Relaxed structures: P2/c MgWO4(010) on Pnma SrCaSi(100)

2 cells of MgWO4(010) on 1 of SrCaSi(100), with [001] along [010]; the film is strained by +0.1% and −2.3% in the plane and +1.3% along its normal. The learned potential PET-MAD placed the film on the substrate, for up to three pairs of terminations. DFT then relaxed up to 6 Å on each side of the interface, with the rest of the substrate held and the rest of the film rigid, and the same atoms of each slab alone.

The strained slab of P2/c MgWO4(010) alone (16 Mg, 64 O and 16 W atoms), relaxed in r2SCAN+rVV10:
96
Lattice="4.911 0 0 0 9.1053 0 0 0 35.84" pbc="T T F"
O 4.532 0.192 7.136
O 2.776 2.397 7.136
O 4.532 4.745 7.136
O 2.776 6.95 7.136
Mg 1.199 3.571 7.627
Mg 1.199 8.124 7.627
W 3.654 1.295 8.221
W 3.654 5.848 8.221
O 2.148 0.27 8.732
O 0.25 2.32 8.732
O 2.148 4.823 8.732
O 0.25 6.872 8.732
O 4.582 0.283 9.918
O 2.727 2.307 9.917
O 4.582 4.835 9.918
O 2.727 6.86 9.917
W 1.199 1.295 10.376
W 1.199 5.847 10.376
Mg 3.654 3.571 11.215
Mg 3.654 8.124 11.215
O 1.946 0.124 11.497
O 0.453 2.466 11.497
O 1.946 4.676 11.497
O 0.453 7.019 11.497
O 4.383 0.131 12.885
O 2.928 2.461 12.885
O 4.383 4.684 12.885
O 2.928 7.014 12.885
Mg 1.198 3.569 13.148
Mg 1.198 8.122 13.148
W 3.653 1.294 14.028
W 3.653 5.847 14.028
O 2.101 0.282 14.448
O 2.101 4.835 14.448
O 0.295 2.307 14.452
O 0.295 6.859 14.452
O 4.556 0.282 15.665
O 2.752 2.305 15.664
O 4.556 4.835 15.665
O 2.752 6.857 15.664
W 1.197 1.295 16.086
W 1.197 5.848 16.086
Mg 3.654 3.57 16.966
Mg 3.654 8.123 16.966
O 1.927 0.131 17.228
O 0.473 2.46 17.23
O 1.927 4.683 17.228
O 0.473 7.013 17.23
O 4.383 0.131 18.612
O 2.928 2.461 18.611
O 4.383 4.684 18.612
O 2.928 7.014 18.611
Mg 1.198 3.569 18.874
Mg 1.198 8.122 18.874
W 3.653 1.294 19.754
W 3.653 5.847 19.754
O 2.101 0.282 20.174
O 0.295 2.307 20.178
O 2.101 4.835 20.174
O 0.295 6.859 20.178
O 4.556 0.282 21.391
O 2.752 2.305 21.39
O 4.556 4.835 21.391
O 2.752 6.857 21.39
W 1.197 1.295 21.812
W 1.197 5.848 21.812
Mg 3.654 3.57 22.692
Mg 3.654 8.123 22.692
O 1.927 0.131 22.954
O 0.473 2.46 22.956
O 1.927 4.683 22.954
O 0.473 7.013 22.956
O 4.403 0.125 24.332
O 2.906 2.468 24.331
O 4.403 4.678 24.332
O 2.906 7.02 24.331
Mg 1.198 3.57 24.622
Mg 1.198 8.122 24.622
W 3.653 1.295 25.45
W 3.653 5.848 25.45
O 2.134 0.281 25.918
O 0.258 2.313 25.921
O 2.134 4.834 25.918
O 0.258 6.866 25.921
O 4.606 0.274 27.1
O 2.697 2.317 27.099
O 4.606 4.827 27.1
O 2.697 6.87 27.099
W 1.197 1.294 27.621
W 1.197 5.847 27.621
Mg 3.653 3.57 28.192
Mg 3.653 8.123 28.192
O 2.087 0.194 28.7
O 0.312 2.395 28.702
O 2.087 4.747 28.7
O 0.312 6.948 28.702
